Relaxed structures: Fm-3m NaF(100) on Pnma GeSe(100)

8 cells of NaF(100) on 5 of GeSe(100), with [001] along [001]; the film is strained by +4.1% and +0.6% in the plane and −0.6% along its normal. The learned potential PET-MAD placed the film on the substrate, for up to three pairs of terminations. DFT then relaxed up to 6 Å on each side of the interface, with the rest of the substrate held and the rest of the film rigid, and the same atoms of each slab alone.

The interface (64 F, 50 Ge, 64 Na and 50 Se atoms), relaxed in r2SCAN+rVV10:
228
Lattice="0 4.5711 0 -18.9272 0 0 0 0 57.6" pbc="T T F"
Ge -16.094 2.819 7.009
Ge -12.308 2.819 7.009
Ge -8.523 2.819 7.009
Ge -4.737 2.819 7.009
Ge -0.952 2.819 7.009
Se -17.984 4.536 7.221
Se -14.198 4.536 7.221
Se -10.413 4.536 7.221
Se -6.628 4.536 7.221
Se -2.842 4.536 7.221
Se -16.09 2.262 9.482
Se -12.305 2.262 9.482
Se -8.519 2.262 9.482
Se -4.734 2.262 9.482
Se -0.948 2.262 9.482
Ge -17.983 0.552 9.698
Ge -14.198 0.552 9.698
Ge -10.412 0.552 9.698
Ge -6.627 0.552 9.698
Ge -2.841 0.552 9.698
Ge -16.088 4.04 12.526
Ge -12.303 4.04 12.526
Ge -8.517 4.04 12.526
Ge -4.732 4.04 12.526
Ge -0.946 4.04 12.526
Se -17.981 2.337 12.793
Se -14.195 2.337 12.793
Se -10.41 2.337 12.793
Se -6.625 2.337 12.793
Se -2.839 2.337 12.793
Se -16.088 0.052 15.022
Se -12.303 0.052 15.022
Se -8.517 0.052 15.022
Se -4.732 0.052 15.022
Se -0.946 0.052 15.022
Ge -17.981 1.754 15.29
Ge -14.195 1.754 15.29
Ge -10.41 1.754 15.29
Ge -6.625 1.754 15.29
Ge -2.839 1.754 15.29
Ge -16.088 2.817 17.978
Ge -12.303 2.817 17.978
Ge -8.517 2.817 17.978
Ge -4.732 2.817 17.978
Ge -0.946 2.817 17.978
Se -17.981 4.519 18.246
Se -14.195 4.519 18.246
Se -10.41 4.519 18.246
Se -6.625 4.519 18.246
Se -2.839 4.519 18.246
Se -16.088 2.234 20.474
Se -12.303 2.234 20.474
Se -8.517 2.234 20.474
Se -4.732 2.234 20.474
Se -0.946 2.234 20.474
Ge -17.981 0.531 20.742
Ge -14.195 0.531 20.742
Ge -10.41 0.531 20.742
Ge -6.625 0.531 20.742
Ge -2.839 0.531 20.742
Ge -16.088 4.04 23.43
Ge -12.303 4.04 23.43
Ge -8.517 4.04 23.43
Ge -4.732 4.04 23.43
Ge -0.946 4.04 23.43
Se -17.981 2.337 23.698
Se -14.195 2.337 23.698
Se -10.41 2.337 23.698
Se -6.625 2.337 23.698
Se -2.839 2.337 23.698
Se -16.088 0.052 25.926
Se -12.303 0.052 25.926
Se -8.517 0.052 25.926
Se -4.732 0.052 25.926
Se -0.946 0.052 25.926
Ge -17.981 1.754 26.194
Ge -14.195 1.754 26.194
Ge -10.41 1.754 26.194
Ge -6.625 1.754 26.194
Ge -2.839 1.754 26.194
Ge -4.719 2.829 28.943
Ge -16.072 2.794 29.042
Ge -12.307 2.798 29.028
Ge -8.523 2.819 28.965
Ge -0.919 2.808 28.995
Se -17.959 4.515 29.224
Se -14.19 4.51 29.243
Se -10.417 4.524 29.2
Se -6.623 4.538 29.153
Se -2.817 4.533 29.168
Se -4.725 2.255 31.427
Se -16.082 2.207 31.546
Se -12.283 2.213 31.529
Se -8.496 2.243 31.453
Se -0.95 2.229 31.488
Ge -6.599 0.516 31.605
Ge -2.863 0.512 31.625
Ge -18.002 0.504 31.704
Ge -14.176 0.505 31.732
Ge -10.36 0.507 31.669
F -13.993 1.33 34.646
Na -4.52 3.583 34.646
F -18.699 1.319 34.656
Na -16.346 1.348 34.713
Na -11.632 1.34 34.714
F -9.271 1.306 34.662
Na -6.894 1.315 34.731
F -4.516 1.294 34.67
Na -2.142 1.325 34.724
Na -18.714 3.599 34.661
F -16.347 3.639 34.717
Na -13.988 3.605 34.672
F -11.629 3.627 34.714
Na -9.258 3.59 34.651
F -6.892 3.593 34.708
F -2.146 3.605 34.709
Na -18.711 1.32 36.949
Na -9.26 1.314 36.947
Na -4.52 1.309 36.947
F -9.255 3.6 36.949
F -4.521 3.594 36.949
F -16.347 1.334 36.97
Na -13.987 1.324 36.95
F -11.628 1.328 36.969
F -6.892 1.314 36.974
F -2.148 1.319 36.971
F -18.716 3.606 36.951
Na -16.352 3.619 36.964
F -13.986 3.611 36.953
Na -11.618 3.614 36.962
Na -6.887 3.6 36.962
Na -2.156 3.605 36.961
F -18.716 1.32 39.231
Na -16.352 1.325 39.233
F -13.986 1.322 39.231
Na -11.622 1.323 39.233
F -9.256 1.318 39.23
Na -6.891 1.317 39.233
F -4.521 1.315 39.23
Na -2.157 1.319 39.233
Na -18.718 3.606 39.226
F -16.352 3.61 39.237
Na -13.986 3.608 39.227
F -11.62 3.608 39.236
Na -9.254 3.603 39.224
F -6.889 3.602 39.236
Na -4.522 3.601 39.224
F -2.156 3.604 39.236
Na -18.717 1.319 41.504
F -16.351 1.319 41.504
Na -13.985 1.319 41.504
F -11.62 1.319 41.504
Na -9.254 1.319 41.504
F -6.888 1.319 41.504
Na -4.522 1.319 41.504
F -2.156 1.319 41.504
F -18.717 3.605 41.504
Na -16.351 3.605 41.504
F -13.985 3.605 41.504
Na -11.62 3.605 41.504
F -9.254 3.605 41.504
Na -6.888 3.605 41.504
F -4.522 3.605 41.504
Na -2.156 3.605 41.504
F -18.717 1.319 43.764
Na -16.351 1.319 43.764
F -13.985 1.319 43.764
Na -11.62 1.319 43.764
F -9.254 1.319 43.764
Na -6.888 1.319 43.764
F -4.522 1.319 43.764
Na -2.156 1.319 43.764
Na -18.717 3.605 43.764
F -16.351 3.605 43.764
Na -13.985 3.605 43.764
F -11.62 3.605 43.764
Na -9.254 3.605 43.764
F -6.888 3.605 43.764
Na -4.522 3.605 43.764
F -2.156 3.605 43.764
Na -18.717 1.319 46.023
F -16.351 1.319 46.023
Na -13.985 1.319 46.023
F -11.62 1.319 46.023
Na -9.254 1.319 46.023
F -6.888 1.319 46.023
Na -4.522 1.319 46.023
F -2.156 1.319 46.023
F -18.717 3.605 46.023
Na -16.351 3.605 46.023
F -13.985 3.605 46.023
Na -11.62 3.605 46.023
F -9.254 3.605 46.023
Na -6.888 3.605 46.023
F -4.522 3.605 46.023
Na -2.156 3.605 46.023
F -18.713 1.323 48.297
Na -16.344 1.323 48.3
F -13.981 1.323 48.297
Na -11.612 1.323 48.3
F -9.249 1.323 48.297
Na -6.881 1.323 48.3
F -4.518 1.323 48.297
Na -2.149 1.323 48.3
Na -18.71 3.608 48.3
F -16.347 3.609 48.297
Na -13.978 3.608 48.3
F -11.615 3.609 48.297
Na -9.247 3.608 48.3
F -6.884 3.609 48.297
Na -4.515 3.608 48.3
F -2.152 3.609 48.297
Na -18.718 1.318 50.56
F -16.351 1.319 50.591
Na -13.986 1.318 50.56
F -11.619 1.319 50.591
Na -9.254 1.318 50.56
F -6.888 1.319 50.591
Na -4.522 1.318 50.56
F -2.156 1.319 50.591
F -18.717 3.605 50.591
Na -16.352 3.604 50.56
F -13.985 3.605 50.591
Na -11.62 3.604 50.56
F -9.254 3.605 50.591
Na -6.888 3.604 50.56
F -4.522 3.605 50.591
Na -2.156 3.604 50.56

The strained slab of Fm-3m NaF(100) alone (64 F and 64 Na atoms), relaxed in r2SCAN+rVV10:
128
Lattice="0 4.5711 0 -18.9272 0 0 0 0 30.24" pbc="T T F"
F -18.717 1.317 7.161
Na -16.35 1.316 7.189
F -13.983 1.316 7.161
Na -11.62 1.317 7.191
F -9.253 1.319 7.16
Na -6.89 1.317 7.191
F -4.522 1.319 7.159
Na -2.155 1.317 7.191
Na -18.714 3.602 7.188
F -16.349 3.6 7.154
Na -13.983 3.602 7.188
F -11.618 3.602 7.155
Na -9.253 3.603 7.187
F -6.887 3.603 7.157
Na -4.52 3.603 7.187
F -2.153 3.602 7.156
Na -18.718 1.318 9.45
Na -9.255 1.318 9.45
Na -4.523 1.318 9.449
Na -16.349 3.601 9.45
Na -11.619 3.604 9.449
Na -6.885 3.602 9.45
Na -2.155 3.603 9.45
F -16.352 1.315 9.453
Na -13.988 1.316 9.451
F -11.621 1.318 9.455
F -6.888 1.317 9.455
F -2.157 1.317 9.454
F -18.715 3.603 9.456
F -13.986 3.603 9.455
F -9.255 3.605 9.454
F -4.52 3.604 9.453
F -18.718 1.319 11.726
Na -16.355 1.317 11.727
F -13.986 1.318 11.728
Na -11.621 1.319 11.727
F -9.252 1.321 11.728
Na -6.891 1.319 11.727
F -4.523 1.32 11.727
Na -2.158 1.319 11.727
Na -18.719 3.604 11.727
F -16.35 3.602 11.726
Na -13.985 3.604 11.728
F -11.618 3.605 11.727
Na -9.254 3.605 11.726
F -6.887 3.604 11.726
Na -4.522 3.604 11.726
F -2.157 3.605 11.726
Na -18.715 1.319 14
F -16.35 1.319 14
Na -13.984 1.319 14
F -11.618 1.319 14
Na -9.252 1.319 14
F -6.886 1.319 14
Na -4.52 1.319 14
F -2.154 1.319 14
F -18.715 3.604 14
Na -16.35 3.604 14
F -13.984 3.604 14
Na -11.618 3.604 14
F -9.252 3.604 14
Na -6.886 3.604 14
F -4.52 3.604 14
Na -2.154 3.604 14
F -18.715 1.319 16.259
Na -16.35 1.319 16.259
F -13.984 1.319 16.259
Na -11.618 1.319 16.259
F -9.252 1.319 16.259
Na -6.886 1.319 16.259
F -4.52 1.319 16.259
Na -2.154 1.319 16.259
Na -18.715 3.604 16.259
F -16.35 3.604 16.259
Na -13.984 3.604 16.259
F -11.618 3.604 16.259
Na -9.252 3.604 16.259
F -6.886 3.604 16.259
Na -4.52 3.604 16.259
F -2.154 3.604 16.259
Na -18.715 1.319 18.519
F -16.35 1.319 18.519
Na -13.984 1.319 18.519
F -11.618 1.319 18.519
Na -9.252 1.319 18.519
F -6.886 1.319 18.519
Na -4.52 1.319 18.519
F -2.154 1.319 18.519
F -18.715 3.604 18.519
Na -16.35 3.604 18.519
F -13.984 3.604 18.519
Na -11.618 3.604 18.519
F -9.252 3.604 18.519
Na -6.886 3.604 18.519
F -4.52 3.604 18.519
Na -2.154 3.604 18.519
F -18.711 1.323 20.792
Na -16.343 1.322 20.796
F -13.979 1.323 20.792
Na -11.611 1.322 20.796
F -9.248 1.323 20.792
Na -6.879 1.322 20.796
F -4.516 1.323 20.792
Na -2.147 1.322 20.796
Na -18.708 3.607 20.796
F -16.345 3.608 20.792
Na -13.977 3.607 20.796
F -11.614 3.608 20.792
Na -9.245 3.607 20.796
F -6.882 3.608 20.792
Na -4.513 3.607 20.796
F -2.15 3.608 20.792
Na -18.716 1.318 23.056
F -16.349 1.318 23.086
Na -13.984 1.318 23.056
F -11.618 1.318 23.086
Na -9.252 1.318 23.056
F -6.886 1.318 23.086
Na -4.521 1.318 23.056
F -2.154 1.318 23.086
F -18.715 3.604 23.086
Na -16.35 3.603 23.056
F -13.984 3.604 23.086
Na -11.618 3.603 23.056
F -9.252 3.604 23.086
Na -6.886 3.603 23.056
F -4.52 3.604 23.086
Na -2.155 3.603 23.056
